Relaxed structures: P3221 SiO2(10-10) on R-3c IrF3(01-12)

1 cell of SiO2(10-10) on 1 of IrF3(01-12), with [1-210] along [2-1-10]; the film is strained by +0.3% and −0.8% in the plane and +0.2% along its normal. The learned potential PET-MAD placed the film on the substrate, for up to three pairs of terminations. DFT then relaxed up to 6 Å on each side of the interface, with the rest of the substrate held and the rest of the film rigid, and the same atoms of each slab alone.

The interface (36 F, 12 Ir, 30 O and 15 Si atoms), relaxed in r2SCAN+rVV10:
93
Lattice="4.8882 0 0 0 5.3411 0 0 0 57.6" pbc="T T F"
F 3.962 2.572 7.11
F 0.706 0.537 8.1
F 1.525 3.2 8.122
Ir 4.795 2.254 8.799
Ir 2.336 4.909 8.796
F 3.151 1.306 9.428
F 4.015 3.982 9.431
F 0.826 1.972 10.613
F 1.572 4.66 10.612
F 4.098 0.012 11.771
F 3.241 2.683 11.775
Ir 0 1.739 12.419
Ir 2.449 4.412 12.414
F 1.655 0.795 13.061
F 0.789 3.466 13.061
F 4.023 1.518 14.222
F 3.309 4.189 14.222
F 1.655 2.24 15.383
F 0.789 4.911 15.383
Ir 0 1.301 16.019
Ir 2.444 3.972 16.019
F 3.234 0.362 16.655
F 4.099 3.032 16.655
F 0.865 1.084 17.816
F 1.579 3.755 17.816
F 3.234 1.807 18.977
F 4.099 4.477 18.977
Ir 0 0.867 19.613
Ir 2.444 3.538 19.613
F 0.789 2.599 20.249
F 1.655 5.269 20.249
F 4.023 0.651 21.41
F 3.309 3.321 21.41
F 1.655 1.373 22.571
F 0.789 4.044 22.571
Ir 4.883 0.429 23.214
Ir 2.451 3.103 23.21
F 4.094 2.158 23.863
F 3.236 4.829 23.859
F 0.79 0.181 25.028
F 1.609 2.895 25.022
F 3.163 0.869 26.23
F 4.053 3.539 26.259
Ir 2.364 2.608 26.83
Ir 4.832 5.287 26.883
F 0.692 1.706 27.448
F 1.622 4.36 27.483
F 2.857 2.201 28.811
O 4.202 5.169 28.76
O 0.623 3.11 29.874
Si 4.508 4.395 30.098
Si 2.127 2.706 30.2
O 3.077 3.875 30.695
O 2.223 1.464 31.19
O 0.225 5.163 31.381
Si 1.143 0.824 32.21
O 0.185 1.976 32.82
O 1.979 0.124 33.393
O 2.993 3.118 33.992
Si 4.479 2.53 34.209
Si 2.027 4.308 34.514
O 0.545 3.715 34.737
O 4.449 1.342 35.306
O 2.572 4.904 35.908
Si 3.514 0.749 36.476
O 2.573 1.934 37.044
O 4.45 0.153 37.645
O 0.545 3.122 38.215
Si 2.027 2.529 38.438
Si 4.471 4.308 38.743
O 2.989 3.715 38.967
O 2.005 1.342 39.535
O 0.128 4.904 40.138
Si 1.07 0.749 40.705
O 0.129 1.934 41.273
O 2.006 0.153 41.874
O 2.99 3.122 42.444
Si 4.471 2.529 42.668
Si 2.027 4.308 42.973
O 0.545 3.715 43.196
O 4.449 1.342 43.764
O 2.567 4.907 44.37
Si 3.517 0.744 44.931
O 2.593 1.934 45.521
O 4.451 0.142 46.102
O 0.574 3.123 46.716
Si 2.056 2.521 46.918
Si 4.49 4.312 47.211
O 3.025 3.691 47.462
O 1.987 1.307 47.997
O 0.125 4.941 48.606
Si 0.943 0.867 49.154
O 0.714 1.576 50.461

The strained slab of P3221 SiO2(10-10) alone (30 O and 15 Si atoms), relaxed in r2SCAN+rVV10:
45
Lattice="4.8882 0 0 0 5.3411 0 0 0 34.56" pbc="T T F"
O 4.336 0.412 6.713
O 1.202 3.538 6.892
Si 4.806 4.497 7.455
Si 2.294 2.699 7.634
O 3.727 3.261 7.732
O 1.994 1.5 8.596
O 0.422 4.764 9.027
Si 1.077 0.72 9.699
O 0.058 1.831 10.271
O 2.016 0.169 10.897
O 2.968 3.104 11.415
Si 4.445 2.495 11.649
Si 2.003 4.283 11.961
O 0.521 3.69 12.185
O 4.425 1.317 12.753
O 2.548 4.879 13.356
Si 3.49 0.723 13.923
O 2.549 1.908 14.492
O 4.426 0.127 15.092
O 0.521 3.097 15.662
Si 2.003 2.504 15.886
Si 4.447 4.283 16.191
O 2.965 3.69 16.415
O 1.981 1.317 16.983
O 0.104 4.879 17.585
Si 1.046 0.723 18.153
O 0.105 1.908 18.721
O 1.982 0.127 19.322
O 2.965 3.097 19.892
Si 4.447 2.504 20.115
Si 2.003 4.283 20.421
O 0.521 3.69 20.644
O 4.425 1.317 21.212
O 2.543 4.881 21.818
Si 3.493 0.718 22.379
O 2.569 1.909 22.968
O 4.427 0.117 23.549
O 0.55 3.097 24.163
Si 2.032 2.496 24.366
Si 4.466 4.287 24.659
O 3.001 3.665 24.909
O 1.963 1.281 25.445
O 0.101 4.915 26.054
Si 0.918 0.841 26.601
O 0.69 1.551 27.908

The interface (36 F, 12 Ir, 30 O and 15 Si atoms), relaxed in r2SCAN+rVV10:
93
Lattice="4.8882 0 0 0 5.3411 0 0 0 56" pbc="T T F"
F 3.962 2.572 6.717
F 0.706 0.537 7.707
F 1.525 3.2 7.73
Ir 4.795 2.254 8.407
Ir 2.336 4.909 8.403
F 3.151 1.306 9.036
F 4.015 3.982 9.039
F 0.826 1.972 10.22
F 1.572 4.66 10.219
F 4.098 0.012 11.379
F 3.241 2.683 11.383
Ir 0 1.739 12.026
Ir 2.449 4.412 12.022
F 1.655 0.795 12.668
F 0.789 3.466 12.668
F 4.023 1.518 13.829
F 3.309 4.189 13.829
F 1.655 2.24 14.99
F 0.789 4.911 14.99
Ir 0 1.301 15.626
Ir 2.444 3.972 15.626
F 3.234 0.362 16.262
F 4.099 3.032 16.262
F 0.865 1.084 17.423
F 1.579 3.755 17.423
F 3.234 1.807 18.584
F 4.099 4.477 18.584
Ir 0 0.867 19.22
Ir 2.444 3.538 19.22
F 0.789 2.599 19.857
F 1.655 5.269 19.857
F 4.023 0.651 21.017
F 3.309 3.321 21.017
F 1.655 1.373 22.178
F 0.789 4.044 22.178
Ir 0.001 0.427 22.816
Ir 2.452 3.102 22.822
F 4.102 2.159 23.464
F 3.243 4.827 23.464
F 0.826 0.156 24.609
F 1.609 2.909 24.647
F 3.169 0.872 25.781
F 4.034 3.518 25.847
Ir 4.818 5.269 26.441
Ir 2.361 2.585 26.452
F 0.678 1.682 27.045
F 1.564 4.307 27.125
O 4.11 5.114 28.282
F 2.871 2.115 28.437
Si 3.745 0.96 29.252
O 0.01 1.892 29.876
O 2.803 0.405 30.438
O 1.9 3.305 30.968
Si 0.443 2.669 31.22
Si 2.85 4.502 31.48
O 4.339 3.891 31.6
O 0.479 1.591 32.424
O 2.348 5.073 32.902
Si 1.45 0.928 33.527
O 2.428 2.08 34.099
O 0.542 0.304 34.702
O 4.446 3.274 35.272
Si 2.965 2.681 35.495
Si 0.52 4.46 35.8
O 2.002 3.867 36.024
O 2.987 1.494 36.592
O 4.863 5.056 37.195
Si 3.922 0.9 37.762
O 4.862 2.086 38.331
O 2.986 0.304 38.931
O 2.002 3.274 39.501
Si 0.52 2.681 39.725
Si 2.964 4.46 40.03
O 4.446 3.867 40.253
O 0.542 1.494 40.822
O 2.419 5.056 41.424
Si 1.478 0.9 41.992
O 2.418 2.086 42.56
O 0.542 0.304 43.16
O 4.446 3.274 43.731
Si 2.965 2.681 43.954
Si 0.523 4.468 44.261
O 1.998 3.856 44.503
O 2.957 1.458 45.023
O 0.024 5.128 45.643
Si 3.89 0.894 46.215
O 4.548 2.173 46.915
O 2.965 0.108 47.309
O 1.218 3.714 48.194
Si 2.665 4.253 48.275
Si 0.157 2.46 48.483
O 3.749 3.42 49.039
O 0.646 1.236 49.263

The strained slab of P3221 SiO2(10-10) alone (30 O and 15 Si atoms), relaxed in r2SCAN+rVV10:
45
Lattice="4.8882 0 0 0 5.3411 0 0 0 34.56" pbc="T T F"
O 4.766 4.941 7
Si 4.239 0.599 8
O 4.876 2.01 8.412
O 3.028 0.317 9.043
O 1.978 3.271 9.582
Si 0.51 2.655 9.796
Si 2.946 4.437 10.113
O 4.428 3.834 10.321
O 0.551 1.477 10.911
O 2.414 5.03 11.515
Si 1.484 0.882 12.085
O 2.428 2.064 12.655
O 0.554 0.281 13.257
O 4.458 3.25 13.827
Si 2.977 2.657 14.05
Si 0.533 4.437 14.355
O 2.015 3.844 14.579
O 2.999 1.47 15.147
O 4.875 5.032 15.75
Si 3.934 0.877 16.317
O 4.875 2.062 16.886
O 2.998 0.281 17.486
O 2.014 3.25 18.056
Si 0.533 2.657 18.28
Si 2.977 4.437 18.585
O 4.459 3.844 18.808
O 0.555 1.47 19.377
O 2.431 5.032 19.979
Si 1.49 0.877 20.547
O 2.431 2.062 21.115
O 0.554 0.281 21.715
O 4.458 3.25 22.286
Si 2.977 2.657 22.509
Si 0.535 4.445 22.816
O 2.01 3.832 23.058
O 2.969 1.435 23.578
O 0.037 5.105 24.198
Si 3.903 0.87 24.77
O 4.56 2.149 25.47
O 2.978 0.084 25.864
O 1.23 3.691 26.749
Si 2.678 4.229 26.829
Si 0.17 2.437 27.038
O 3.762 3.397 27.595
O 0.659 1.213 27.818
